Relaxed structures from a DFT study of the asymmetric 103° grain boundary (2 -1 2)/(1 3 -4) in MnP-type RhSi

They can include metastable forms and reference structures, such as a clean host or a free molecule. Learned potentials proposed many of the starting structures, and made any amorphous part.

A form of the boundary (150 Rh and 150 Si atoms), relaxed in r2SCAN:
300
Lattice="8.9398 0 0.0008 0.2352 14.2049 0.0124 -3.1011 3.3575 32.6134" pbc="T T T"
Rh 0.804 3.323 0.268
Rh 5.428 10.438 0.254
Si 6.63 12.542 0.433
Si 1.998 5.409 0.472
Rh 7.13 6.617 0.556
Rh 2.819 13.71 0.626
Si 8.11 1.558 0.853
Si 7.55 4.141 0.856
Si 3.802 8.668 0.861
Si 3.248 11.271 0.886
Rh 4.187 6.198 1.146
Rh 8.808 13.309 1.135
Si 0.384 7.4 1.243
Si 4.764 0.276 1.276
Rh 5.916 2.395 1.452
Rh 1.635 9.483 1.484
Rh 3.024 1.913 2.05
Rh 7.599 9.035 1.953
Si 4.148 4.024 2.225
Si 8.834 11.145 2.167
Rh 0.339 5.225 2.295
Rh 5.028 12.31 2.356
Si 5.95 7.28 2.527
Si 0.822 2.754 2.605
Si 5.411 9.878 2.606
Si 1.611 14.358 2.664
Rh 6.33 4.82 2.844
Rh 2.1 11.901 2.916
Si 2.53 5.998 2.958
Si 7.209 13.133 2.968
Rh 8.129 1.035 3.161
Rh 3.788 8.115 3.218
Rh 5.212 0.541 3.74
Rh 0.772 7.663 3.66
Si 6.385 2.657 3.925
Si 2.042 9.723 3.904
Rh 7.179 10.92 3.99
Rh 2.528 3.846 4.081
Si 8.042 5.882 4.232
Si 7.539 8.498 4.292
Si 3.006 1.426 4.395
Si 3.871 13.018 4.384
Rh -0.373 3.423 4.624
Rh 4.296 10.536 4.691
Si 0.411 11.797 4.67
Si 4.697 4.613 4.767
Rh 5.825 6.737 4.88
Rh 1.735 13.825 4.996
Rh 2.9 6.317 5.349
Rh 7.693 13.416 5.283
Si -0.271 1.206 5.71
Rh 0.348 9.579 5.694
Rh 4.836 2.409 5.847
Si 4.153 8.343 5.764
Si 0.662 7.076 5.962
Si 6.126 11.592 6.057
Si 1.348 4.51 6.221
Rh 6.42 9.242 6.241
Si 2.467 10.644 6.205
Si 5.678 14.335 6.202
Rh 1.787 2.16 6.344
Si 7.091 3.156 6.439
Rh 7.941 5.474 6.528
Rh 3.947 12.547 6.763
Rh 0.699 11.935 7.118
Si 6.25 7.081 7.221
Si 3.434 14.842 7.289
Si 3.15 5.782 7.58
Rh 2.127 7.961 7.55
Rh 4.08 9.848 7.754
Si 7.844 10.537 7.798
Rh 6.59 12.94 7.921
Rh 8.291 8.025 7.959
Si 5.197 3.101 8.068
Si -0.521 1.56 8.163
Si 1.718 10.181 8.449
Rh 0.819 5.549 8.532
Rh 2.992 3.685 8.617
Rh 7.419 3.774 8.714
Rh 5.173 5.578 8.698
Si 2.021 12.986 8.784
Si 4.219 7.779 8.9
Si 5.175 11.452 9.069
Rh 1.707 1.275 9.215
Si 7.486 6.092 9.205
Rh -0.186 13.623 9.369
Rh 4.216 13.686 9.408
Rh 6.26 1.356 9.464
Si 0.758 3.432 9.626
Si 7.395 8.823 9.905
Si 3.967 1.868 9.952
Si 1.779 7.244 9.956
Rh 7.402 11.22 10.142
Rh 2.957 11.233 10.23
Rh 0.726 9.414 10.431
Rh 5.208 9.423 10.445
Si 6.49 13.433 10.479
Si 4.081 4.51 10.614
Si 0.707 11.857 10.818
Si 7.323 2.925 10.947
Rh 3.961 6.987 11.138
Rh 1.848 5.125 11.226
Rh -0.483 7.017 11.197
Rh 6.374 5.116 11.27
Si 0.912 14.464 11.326
Si 2.973 9.135 11.445
Si 4.152 12.867 11.699
Si 6.195 7.561 11.77
Rh 0.594 2.68 11.924
Rh 5.058 2.701 11.946
Rh 3.174 15.038 11.967
Rh 7.643 15.032 12.089
Si -0.365 4.853 12.308
Si 6.448 10.201 12.323
Si 2.821 3.296 12.578
Si 0.708 8.582 12.705
Rh 1.893 12.631 12.737
Rh 6.348 12.618 12.744
Rh -0.252 10.79 12.914
Rh 4.197 10.765 12.928
Si 5.371 14.796 13.093
Si 3.007 5.873 13.179
Si -0.325 13.247 13.404
Si 6.253 4.309 13.507
Rh 2.91 8.339 13.705
Rh 7.399 8.368 13.701
Rh 5.266 6.497 13.8
Rh 0.782 6.48 13.851
Si -0.376 1.624 14.012
Si 1.957 10.546 13.971
Si 5.154 8.956 14.311
Si 3.068 14.261 14.268
Rh 3.998 4.072 14.538
Rh 1.868 2.221 14.626
Rh 6.319 2.2 14.65
Rh -0.49 4.066 14.587
Si 5.394 11.557 14.849
Si 7.467 6.236 14.885
Si 1.767 4.657 15.2
Si -0.336 9.969 15.19
Rh 5.281 13.988 15.345
Rh -1.293 12.145 15.438
Rh 0.834 14.014 15.367
Rh 3.143 12.137 15.451
Si 4.07 1.953 15.708
Si 1.971 7.249 15.772
Si 7.535 14.606 16.001
Si 5.169 5.679 16.069
Rh 1.862 9.719 16.24
Rh 6.354 9.737 16.233
Rh -0.277 7.854 16.378
Rh 4.215 7.872 16.371
Si 0.908 11.912 16.542
Si -1.458 2.985 16.609
Si 4.106 10.342 16.839
Si 2.007 15.638 16.903
Rh 5.243 3.577 17.244
Rh -1.57 5.446 17.172
Rh 2.933 5.453 17.16
Rh 0.796 3.602 17.266
Si 6.413 7.622 17.421
Si 4.31 12.934 17.41
Si -1.39 11.355 17.725
Si 0.683 6.033 17.762
Rh 6.567 13.524 18.024
Rh -0.242 15.391 17.961
Rh 4.209 15.37 17.985
Rh 2.079 13.519 18.073
Si 3.009 3.329 18.342
Si 0.923 8.634 18.3
Si 4.12 7.044 18.64
Si 6.453 15.967 18.599
Rh 0.811 11.094 18.81
Rh 5.295 11.111 18.759
Rh -1.322 9.223 18.91
Rh 3.167 9.251 18.905
Si -0.176 13.282 19.103
Si 6.402 4.344 19.206
Si 3.07 11.718 19.432
Si 0.706 2.794 19.517
Rh 1.88 6.826 19.682
Rh 6.329 6.8 19.697
Rh -0.271 4.973 19.867
Rh 4.184 4.96 19.874
Si 5.369 9.009 19.905
Si 3.256 14.295 20.032
Si -0.371 7.39 20.287
Si 6.442 12.737 20.303
Rh -1.566 2.559 20.522
Rh 2.903 2.553 20.643
Rh 1.019 14.89 20.665
Rh 5.483 14.911 20.686
Si -0.118 10.03 20.84
Si 1.925 4.724 20.912
Si 3.104 8.456 21.165
Si 5.165 3.127 21.284
Rh -0.297 12.475 21.34
Rh 6.56 10.574 21.414
Rh 4.229 12.466 21.384
Rh 2.115 10.604 21.473
Si -1.246 14.666 21.664
Si 5.37 5.734 21.793
Si 1.996 13.081 21.996
Si -0.413 4.158 22.132
Rh 0.869 8.168 22.166
Rh 5.351 8.177 22.18
Rh 3.12 6.358 22.381
Rh -1.325 6.371 22.469
Si -1.318 8.768 22.705
Si 4.298 10.347 22.654
Si 2.11 15.723 22.659
Si 5.319 14.159 22.985
Rh -0.183 16.235 23.147
Rh 1.861 3.905 23.203
Rh 6.263 3.968 23.242
Si -1.41 11.498 23.406
Rh 4.369 16.315 23.396
Si 0.902 6.139 23.542
Si 1.858 9.811 23.711
Si 4.056 4.605 23.826
Rh 0.904 12.013 23.912
Rh -1.342 13.816 23.897
Rh 3.085 13.905 23.994
Rh 5.258 12.042 24.079
Si 4.359 7.41 24.161
Si 6.597 16.031 24.447
Si 0.88 14.49 24.542
Rh -0.513 4.651 24.69
Rh -2.214 9.566 24.651
Si -1.767 7.054 24.813
Rh 1.997 7.743 24.857
Si 2.927 11.809 25.031
Rh 3.95 9.63 25.061
Si 2.643 2.749 25.322
Si -0.173 10.51 25.389
Rh 5.378 5.656 25.493
Rh 2.13 5.044 25.847
Rh -1.864 12.117 26.083
Si -1.014 14.434 26.172
Rh 4.29 15.431 26.267
Si 0.399 3.256 26.409
Si 3.61 6.947 26.406
Rh -0.343 8.349 26.37
Si 4.729 13.081 26.389
Si -0.049 5.999 26.553
Si 5.415 10.515 26.649
Si 1.924 9.248 26.847
Rh 1.241 15.181 26.763
Rh 5.729 8.012 26.917
Si 6.348 16.385 26.901
Rh -1.616 4.175 27.327
Rh 3.177 11.274 27.261
Rh 4.342 3.765 27.615
Rh 0.252 10.854 27.731
Si 1.38 12.978 27.844
Si 5.666 5.794 27.941
Rh 1.781 7.054 27.919
Rh 6.45 14.168 27.987
Si 2.206 4.573 28.226
Si 3.071 16.165 28.216
Si -1.462 9.093 28.319
Si -1.965 11.709 28.379
Rh 3.549 13.745 28.53
Rh -1.102 6.67 28.621
Si 4.035 7.868 28.707
Si -0.308 14.934 28.685
Rh 0.865 17.05 28.871
Rh 5.305 9.928 28.95
Rh 2.289 9.475 29.393
Rh -2.052 16.556 29.45
Si -1.132 4.458 29.643
Rh 3.977 5.69 29.695
Si 3.547 11.593 29.652
Rh -0.253 12.771 29.767
Si 4.466 3.232 29.946
Si 0.666 7.713 30.004
Si 5.255 14.837 30.006
Si 0.127 10.311 30.084
Rh 1.049 5.281 30.255
Rh 5.738 12.365 30.316
Si -2.758 6.446 30.443
Si 1.929 13.567 30.385
Rh 3.053 15.678 30.561
Rh -1.522 8.555 30.658
Rh 4.442 8.108 31.126
Rh 0.161 15.196 31.159
Si 1.313 17.315 31.335
Si 5.693 10.191 31.368
Rh -2.731 4.282 31.476
Rh 1.89 11.392 31.465
Si 2.829 6.32 31.725
Si 2.275 8.922 31.749
Si -1.474 13.449 31.755
Si -2.033 16.032 31.758
Rh 3.258 3.881 31.984
Rh -1.053 10.974 32.054
Si 4.079 12.182 32.139
Si -0.554 5.049 32.178
Rh 5.273 14.268 32.342
Rh 0.649 7.152 32.357

A form of the boundary (150 Rh and 150 Si atoms), relaxed in r2SCAN:
300
Lattice="8.9398 0 0.0029 0.2352 14.2049 0.016 -3.0552 3.3707 32.6127" pbc="T T T"
Rh 5.419 10.432 0.246
Rh 0.812 3.318 0.271
Si 6.622 12.541 0.431
Si 2.001 5.407 0.478
Rh 7.128 6.622 0.553
Rh 2.824 13.709 0.635
Si 8.106 1.562 0.846
Si 7.557 4.146 0.847
Si 3.798 8.662 0.862
Si 3.239 11.266 0.909
Rh 8.803 13.312 1.137
Rh 4.189 6.197 1.154
Si 0.38 7.4 1.242
Si 4.768 0.285 1.278
Rh 5.909 2.415 1.42
Rh 1.629 9.482 1.491
Rh 7.589 9.046 1.95
Rh 3.013 1.912 2.056
Si 4.146 4.017 2.23
Si 8.831 11.154 2.174
Rh 0.34 5.228 2.29
Rh 5.013 12.294 2.344
Si 5.948 7.282 2.529
Si 0.823 2.753 2.602
Si 5.401 9.878 2.605
Si 1.617 14.358 2.677
Rh 6.332 4.823 2.833
Rh 2.089 11.907 2.931
Si 2.528 5.984 2.971
Si 7.186 13.144 2.965
Rh 8.121 1.03 3.164
Rh 3.784 8.113 3.223
Rh 5.203 0.54 3.649
Rh 0.769 7.666 3.656
Si 6.377 2.646 3.894
Si 2.029 9.727 3.907
Rh 7.168 10.944 3.987
Rh 2.547 3.818 4.114
Si 8.042 5.897 4.223
Si 7.535 8.508 4.286
Si 3.041 1.403 4.423
Si 3.91 13.038 4.415
Rh -0.369 3.446 4.596
Rh 4.277 10.54 4.685
Si 0.384 11.825 4.689
Si 4.712 4.597 4.761
Rh 5.829 6.729 4.879
Rh 1.737 13.825 5.014
Rh 7.62 13.434 5.302
Rh 2.909 6.304 5.357
Si -0.276 1.227 5.637
Rh 0.338 9.585 5.691
Si 4.152 8.339 5.758
Rh 4.869 2.352 5.85
Si 0.678 7.082 5.951
Si 6.062 11.635 6.035
Si 1.359 4.493 6.234
Rh 6.408 9.257 6.222
Si 2.456 10.639 6.207
Rh 1.757 2.123 6.408
Si 7.116 3.216 6.405
Rh 7.959 5.493 6.526
Rh 3.892 12.484 6.781
Si 6.295 0.726 6.857
Rh 0.696 11.928 7.132
Si 6.258 7.103 7.216
Si 3.586 14.835 7.178
Si 3.174 5.781 7.585
Rh 2.127 7.942 7.562
Rh 4.079 9.809 7.757
Si 7.818 10.543 7.767
Rh 8.292 8.039 7.943
Rh 6.659 12.826 7.954
Si 5.229 3.14 8.06
Si -0.355 1.646 8.16
Rh 0.842 5.546 8.535
Si 1.725 10.168 8.451
Rh 3.033 3.694 8.633
Rh 7.473 3.773 8.71
Rh 5.212 5.579 8.689
Si 2.077 12.993 8.75
Si 4.233 7.764 8.915
Si 5.172 11.412 9.068
Rh 1.788 1.282 9.218
Si 7.519 6.106 9.208
Rh 6.331 1.301 9.288
Rh -0.118 13.626 9.383
Rh 4.274 13.68 9.357
Si 0.815 3.447 9.656
Si 4.052 1.862 9.941
Si 7.427 8.813 9.91
Si 1.805 7.238 9.97
Rh 2.991 11.229 10.222
Rh 7.434 11.211 10.158
Rh 0.755 9.408 10.439
Rh 5.235 9.413 10.453
Si 6.54 13.429 10.47
Si 4.122 4.511 10.623
Si 0.744 11.851 10.806
Si 7.361 2.931 10.922
Rh 1.887 5.12 11.233
Rh -0.453 7.014 11.215
Rh 3.991 6.983 11.153
Rh 6.407 5.115 11.271
Si 0.976 14.476 11.317
Si 3 9.132 11.453
Si 4.193 12.866 11.672
Si 6.225 7.555 11.781
Rh 0.637 2.678 11.93
Rh 5.106 2.694 11.932
Rh 3.232 15.032 11.937
Rh 7.676 15.026 12.013
Si -0.334 4.849 12.321
Si 6.48 10.201 12.324
Si 2.875 3.292 12.593
Si 0.736 8.583 12.714
Rh 1.93 12.638 12.716
Rh 6.382 12.624 12.732
Rh -0.22 10.796 12.908
Rh 4.228 10.772 12.924
Si 5.418 14.802 13.084
Si 3.033 5.874 13.193
Si -0.291 13.257 13.382
Si 6.275 4.319 13.512
Rh 2.935 8.35 13.718
Rh 7.427 8.374 13.709
Rh 5.289 6.506 13.817
Rh 0.81 6.485 13.864
Si -0.36 1.63 13.989
Si 1.985 10.558 13.964
Si 3.104 14.278 14.249
Si 5.18 8.964 14.312
Rh 1.894 2.228 14.625
Rh -0.466 4.076 14.597
Rh 4.022 4.085 14.567
Rh 6.347 2.215 14.653
Si 5.428 11.57 14.84
Si 7.492 6.24 14.896
Si 1.79 4.66 15.216
Si -0.307 9.977 15.187
Rh 0.862 14.023 15.339
Rh 5.317 13.997 15.33
Rh 3.176 12.147 15.431
Rh -1.26 12.153 15.423
Si 4.1 1.958 15.712
Si 1.997 7.256 15.781
Si 7.571 14.619 15.991
Si 5.192 5.684 16.085
Rh 1.89 9.73 16.235
Rh 6.382 9.748 16.227
Rh -0.251 7.864 16.382
Rh 4.241 7.882 16.375
Si 0.938 11.928 16.525
Si -1.441 2.994 16.619
Si 4.133 10.356 16.829
Si 2.031 15.654 16.898
Rh 2.955 5.465 17.179
Rh 7.39 5.459 17.187
Rh 0.813 3.615 17.28
Rh 5.268 3.59 17.271
Si 6.438 7.635 17.423
Si 4.341 12.952 17.394
Si -1.362 11.372 17.714
Si 0.702 6.043 17.769
Rh 2.109 13.527 18.043
Rh 6.597 13.537 18.013
Rh -0.216 15.397 17.957
Rh 4.237 15.384 17.985
Si 0.951 8.648 18.298
Si 3.026 3.335 18.361
Si 4.145 7.054 18.646
Si 6.491 15.982 18.621
Rh 5.32 11.127 18.746
Rh 0.842 11.106 18.793
Rh -1.297 9.238 18.901
Rh 3.195 9.263 18.892
Si -0.144 13.293 19.098
Si 6.422 4.355 19.228
Si 3.098 11.738 19.416
Si 0.713 2.81 19.526
Rh 1.902 6.84 19.686
Rh 6.351 6.816 19.702
Rh -0.252 4.988 19.878
Rh 4.2 4.974 19.894
Si 5.395 9.029 19.896
Si 3.256 14.32 20.017
Si -0.349 7.411 20.286
Si 6.465 12.763 20.289
Rh -1.546 2.587 20.597
Rh 2.899 2.58 20.673
Rh 1.025 14.918 20.678
Rh 5.494 14.934 20.68
Si -0.095 10.057 20.829
Si 1.938 4.747 20.938
Si 3.13 8.48 21.157
Si 5.155 3.137 21.293
Rh -0.276 12.497 21.339
Rh 6.583 10.599 21.395
Rh 4.243 12.492 21.377
Rh 2.14 10.629 21.457
Si -1.23 14.681 21.688
Si 5.387 5.761 21.804
Si 2.008 13.102 21.987
Si -0.41 4.184 22.14
Rh 0.895 8.199 22.157
Rh 5.375 8.204 22.171
Rh 3.139 6.383 22.388
Rh -1.304 6.401 22.452
Si 4.325 10.374 22.64
Si -1.297 8.799 22.7
Si 2.078 15.75 22.669
Si 5.315 14.165 22.953
Rh 6.248 3.987 23.227
Rh 1.856 3.933 23.253
Rh -0.2 16.311 23.322
Si -1.389 11.506 23.402
Rh 4.343 16.33 23.392
Si 0.958 6.201 23.541
Si 1.897 9.848 23.695
Si 4.054 4.619 23.859
Rh 0.918 12.033 23.921
Rh -1.343 13.839 23.9
Rh 3.097 13.918 23.977
Rh 5.288 12.066 24.074
Si 4.406 7.445 24.159
Si 6.485 15.967 24.45
Si 0.901 14.472 24.55
Rh -0.528 4.786 24.656
Rh -2.162 9.573 24.667
Si -1.687 7.07 24.843
Rh 2.052 7.803 24.853
Rh 4.003 9.671 25.048
Si 2.956 11.831 25.025
Si 2.544 2.777 25.432
Si -0.127 10.51 25.394
Rh 5.434 5.685 25.478
Si -0.4 2.681 25.736
Rh 2.239 5.128 25.829
Rh -1.829 12.119 26.084
Si -0.985 14.396 26.205
Rh 4.374 15.489 26.202
Si 3.674 6.974 26.403
Rh -0.277 8.355 26.388
Si 4.772 13.119 26.376
Si 0.068 5.977 26.574
Si 5.452 10.53 26.659
Rh 1.262 15.26 26.76
Rh 5.793 8.027 26.919
Si 1.978 9.273 26.852
Si 6.407 16.385 26.973
Rh -1.489 4.179 27.308
Rh 3.221 11.308 27.253
Rh 4.394 3.787 27.596
Rh 0.302 10.883 27.731
Si 1.419 13.015 27.849
Si 5.746 5.788 27.92
Rh 1.853 7.072 27.924
Rh 6.499 14.166 28.014
Si 2.22 4.574 28.195
Si 3.089 16.209 28.186
Si -1.404 9.104 28.324
Si -1.912 11.715 28.387
Rh 3.583 13.794 28.496
Rh -1.037 6.668 28.623
Si 4.101 7.885 28.703
Si -0.246 14.966 28.716
Rh 5.361 9.946 28.954
Rh 0.927 17.072 28.961
Rh 2.346 9.499 29.387
Rh -1.991 16.582 29.446
Si -1.056 4.468 29.645
Si 3.602 11.628 29.639
Rh 4.041 5.705 29.678
Rh -0.202 12.789 29.777
Si 4.513 3.255 29.933
Si 0.729 7.734 30.005
Si 5.307 14.859 30.008
Si 0.182 10.331 30.081
Rh 1.117 5.318 30.266
Rh 5.79 12.384 30.32
Si -2.7 6.458 30.436
Si 1.984 13.595 30.38
Rh 3.118 15.7 30.554
Rh -1.458 8.566 30.659
Rh 4.501 8.13 31.119
Rh 0.222 15.197 31.19
Si 1.363 17.327 31.332
Si 5.75 10.212 31.368
Rh -2.672 4.3 31.473
Rh 1.942 11.416 31.456
Si 2.891 6.346 31.701
Si 2.332 8.951 31.748
Si -1.427 13.467 31.763
Si -1.976 16.051 31.764
Rh 3.306 3.903 31.975
Rh -0.998 10.99 32.057
Si 4.13 12.206 32.132
Si -0.492 5.071 32.179
Rh 5.319 14.295 32.339
Rh 0.711 7.18 32.364

A form of the boundary (144 Rh and 144 Si atoms), relaxed in r2SCAN:
288
Lattice="8.9398 0 0.0066 0.2352 14.2049 0.0006 2.9761 -1.7337 31.4181" pbc="T T T"
Rh 5.403 10.444 0.229
Rh 0.831 3.314 0.295
Si 6.614 12.533 0.436
Si 2.014 5.418 0.488
Rh 7.153 6.622 0.573
Rh 2.804 13.719 0.611
Si 3.786 8.655 0.845
Si 8.126 1.557 0.875
Si 7.584 4.154 0.875
Si 3.226 11.249 0.868
Rh 4.193 6.186 1.148
Rh 8.796 13.312 1.129
Si 4.754 0.288 1.257
Si 0.396 7.37 1.28
Rh 5.94 2.385 1.452
Rh 1.597 9.478 1.467
Rh 3.002 1.933 2.05
Rh 7.607 9.049 1.963
Si 4.177 4.026 2.225
Si 8.804 11.149 2.167
Rh 4.995 12.322 2.301
Rh 0.398 5.202 2.354
Si 5.97 7.276 2.547
Si 1.378 0.158 2.622
Si 0.827 2.765 2.644
Si 5.431 9.863 2.554
Rh 6.368 4.797 2.859
Rh 2.057 11.911 2.873
Si 2.579 5.973 3.034
Si 7.172 13.111 2.981
Rh 8.144 0.989 3.219
Rh 3.784 8.076 3.182
Rh 5.168 0.558 3.682
Rh 0.871 7.612 3.759
Si 6.408 2.637 3.884
Si 2.045 9.728 3.871
Rh 7.188 10.945 4.022
Rh 2.561 3.827 4.165
Si 8.139 5.88 4.303
Si 7.621 8.475 4.276
Si 3.809 12.968 4.29
Si 2.959 1.401 4.419
Rh 4.27 10.499 4.558
Rh 8.578 3.42 4.663
Si 4.74 4.62 4.731
Si 9.357 11.727 4.705
Rh 5.941 6.691 4.862
Rh 1.66 13.817 4.98
Rh 7.653 13.369 5.449
Rh 2.991 6.269 5.536
Si 4.201 8.336 5.601
Si 8.584 1.23 5.676
Rh 4.764 2.416 5.76
Rh 9.37 9.553 5.758
Si 5.173 -0.053 6.006
Si 6.056 11.583 6.029
Si 0.799 7.085 6.134
Rh 6.353 9.102 6.195
Si 2.643 10.344 6.281
Si 6.95 3.284 6.369
Si 1.388 4.479 6.4
Rh 1.685 2.057 6.475
Rh 8.039 5.432 6.618
Rh 3.897 12.439 6.607
Rh 5.134 4.875 7.114
Si 6.298 7.025 7.249
Rh 1.106 11.994 7.162
Si 2.365 0.025 7.348
Rh 6.708 1.064 7.409
Rh 2.558 8.316 7.567
Si 7.752 12.741 7.783
Si 3.104 5.934 7.901
Si 8.536 10.284 7.904
Si 4.949 2.719 8.114
Rh 8.384 7.926 8.091
Si 8.717 1.861 8.246
Si 4.776 8.91 8.155
Rh 6.256 10.806 8.248
Rh 2.89 3.727 8.658
Si 2.026 10.395 8.71
Rh 7.266 3.696 8.751
Rh 9.773 5.651 8.77
Rh 4.893 6.807 9.17
Si 1.61 13.098 9.234
Si 7.318 5.988 9.266
Rh 1.571 1.334 9.485
Rh 8.122 -0.251 9.718
Si 4.838 11.805 9.666
Rh 3.708 -0.355 9.836
Rh 5.905 1.589 9.908
Si 9.61 3.603 9.913
Si 7.268 9.134 9.962
Si 1.737 7.392 10.133
Si 3.696 2.104 10.254
Rh 9.57 9.539 10.431
Rh 5.046 9.597 10.604
Si 3.813 4.759 10.674
Rh 2.671 11.46 10.659
Rh 7.13 11.488 10.724
Si 5.956 -0.525 10.844
Si 7.132 3.192 11.142
Rh 8.267 7.202 11.112
Si 9.332 12.096 11.21
Rh 6.108 5.375 11.304
Rh 1.626 5.377 11.497
Rh 3.727 7.203 11.527
Si 9.367 0.536 11.649
Si 2.796 9.321 11.677
Si 6.053 7.767 11.951
Si 3.847 13.159 12.095
Rh 4.822 3.003 12.186
Rh 9.281 2.978 12.217
Rh 2.651 1.152 12.312
Rh 7.146 1.117 12.403
Si 8.317 5.166 12.471
Si 6.174 10.414 12.621
Si 2.593 3.603 12.812
Si 9.368 8.888 12.816
Rh 1.608 12.92 13.105
Rh 6.06 12.902 13.12
Rh 3.944 11.016 13.235
Rh 8.405 11.072 13.276
Si 4.875 0.903 13.364
Si 2.766 6.158 13.451
Si 8.083 -0.68 13.736
Si 6.005 4.618 13.664
Rh 7.146 8.632 13.936
Rh 9.45 6.781 14.043
Rh 2.651 8.608 13.954
Rh 5.034 6.774 14.082
Si 1.671 10.782 14.245
Si 8.345 1.905 14.288
Si 2.576 0.323 14.592
Si 4.91 9.195 14.596
Rh 3.767 4.352 14.767
Rh 8.202 4.358 14.759
Rh 1.623 2.516 14.908
Rh 6.086 2.481 14.86
Si 7.223 6.516 15.095
Si 5.139 11.787 15.161
Si 10.456 4.946 15.412
Si 8.326 10.228 15.493
Rh 4.798 0.044 15.608
Rh 9.29 0.081 15.668
Rh 2.884 12.391 15.748
Rh 7.376 12.428 15.808
Si 3.848 2.244 15.923
Si 1.718 7.526 16.003
Si 7.035 0.685 16.255
Si 4.952 5.956 16.321
Rh 10.551 9.957 16.508
Rh 8.407 8.12 16.649
Rh 6.088 9.991 16.555
Rh 3.973 8.114 16.657
Si 7.264 3.277 16.819
Si 9.599 12.149 16.824
Si 3.829 10.567 17.128
Si 10.504 1.69 17.171
Rh 7.141 5.698 17.334
Rh 2.724 5.691 17.373
Rh 5.029 3.84 17.479
Rh 9.523 3.864 17.462
Si 4.091 13.152 17.68
Si 6.169 7.854 17.752
Si 9.409 6.314 17.965
Rh 3.769 1.4 18.14
Si 7.299 11.569 18.052
Rh 8.231 1.456 18.18
Rh 6.115 -0.429 18.296
Rh 10.566 -0.448 18.311
Si 2.806 3.584 18.6
Si 9.581 8.869 18.604
Si 6.001 2.058 18.795
Si 3.857 7.307 18.945
Rh 5.028 11.355 19.013
Rh 9.523 11.32 19.104
Rh 2.893 9.495 19.199
Rh 7.353 9.469 19.23
Si 8.327 -0.687 19.321
Si 6.121 4.705 19.465
Si 9.378 3.151 19.739
Si 2.807 11.936 19.767
Rh 8.448 5.269 19.889
Rh 10.548 7.095 19.919
Rh 6.066 7.097 20.112
Si 2.842 0.376 20.206
Rh 3.907 5.27 20.304
Si 5.043 9.28 20.274
Si 6.219 12.998 20.572
Rh 5.045 0.984 20.692
Si 8.361 7.713 20.742
Rh 9.503 1.012 20.756
Rh 7.128 2.875 20.812
Rh 2.605 2.933 20.985
Si 8.479 10.368 21.162
Si 10.437 5.08 21.283
Si 4.907 3.338 21.453
Si 2.565 8.869 21.503
Rh 6.27 10.883 21.508
Rh 8.466 12.827 21.58
Rh 4.052 12.723 21.698
Si 7.336 0.667 21.75
Rh 10.603 11.138 21.931
Si 4.856 6.485 22.15
Si 10.565 -0.626 22.182
Rh 7.281 5.665 22.246
Rh 2.402 6.822 22.646
Si 10.148 2.077 22.706
Rh 4.908 8.776 22.665
Rh 9.284 8.746 22.758
Rh 5.919 1.666 23.168
Si 3.458 10.611 23.17
Si 7.398 3.562 23.26
Rh 3.791 4.546 23.325
Si 7.225 9.753 23.302
Si 3.638 2.188 23.511
Si 9.07 6.538 23.515
Si 4.423 -0.268 23.633
Rh 9.617 4.156 23.849
Rh 5.466 11.408 24.007
Si 9.81 12.447 24.068
Si 5.876 5.447 24.167
Rh 11.068 0.478 24.254
Rh 7.04 7.597 24.302
Rh 8.277 0.033 24.809
Rh 4.135 7.04 24.798
Rh 10.49 10.415 24.941
Si 10.786 7.993 25.016
Si 5.225 9.188 25.047
Si 9.532 2.128 25.135
Rh 5.821 3.37 25.221
Si 11.375 5.387 25.282
Si 6.118 0.889 25.387
Si 7.001 12.525 25.41
Rh 2.804 2.919 25.658
Rh 7.41 10.057 25.656
Si 3.59 11.243 25.74
Si 7.974 4.136 25.815
Rh 9.184 6.203 25.88
Rh 4.522 -0.897 25.967
Rh 10.514 -1.345 26.436
Rh 6.234 5.781 26.554
Si 2.817 0.745 26.711
Si 7.435 7.852 26.684
Rh 3.596 9.053 26.753
Rh 7.905 1.973 26.858
Si 9.215 11.071 26.997
Si 8.366 -0.496 27.126
Si 4.553 3.997 27.14
Si 4.035 6.592 27.113
Rh 9.614 8.646 27.251
Rh 4.986 1.527 27.394
Si 10.129 2.744 27.545
Si 5.766 9.835 27.532
Rh 11.303 4.86 27.657
Rh 7.006 11.914 27.734
Rh 8.39 4.397 28.233
Rh 4.031 11.483 28.196
Si 5.002 -0.639 28.435
Si 9.595 6.499 28.382
Rh 10.118 0.561 28.543
Rh 5.806 7.676 28.557
Si 11.347 9.707 28.772
Si 10.796 12.314 28.794
Si 6.743 2.609 28.862
Si 6.204 5.196 28.869
Rh 7.18 0.15 29.115
Rh 11.777 7.27 29.062
Si 3.37 1.323 29.249
Si 7.998 8.446 29.191
Rh 9.172 10.539 29.366
Rh 4.568 3.423 29.453
Rh 10.578 2.994 29.949
Rh 6.234 10.087 29.964
Si 11.779 5.102 30.135
Si 7.421 12.184 30.159
Rh 3.379 -0.84 30.287
Rh 7.981 6.286 30.268
Si 8.948 1.223 30.548
Si 4.59 8.319 30.541
Si 4.048 10.915 30.541
Si 8.389 3.817 30.571
Rh 9.37 -1.247 30.805
Rh 5.021 5.85 30.843
Si 10.161 7.054 30.928
Si 5.56 -0.061 30.98
Rh 11.344 9.158 31.121
Rh 6.771 2.028 31.187
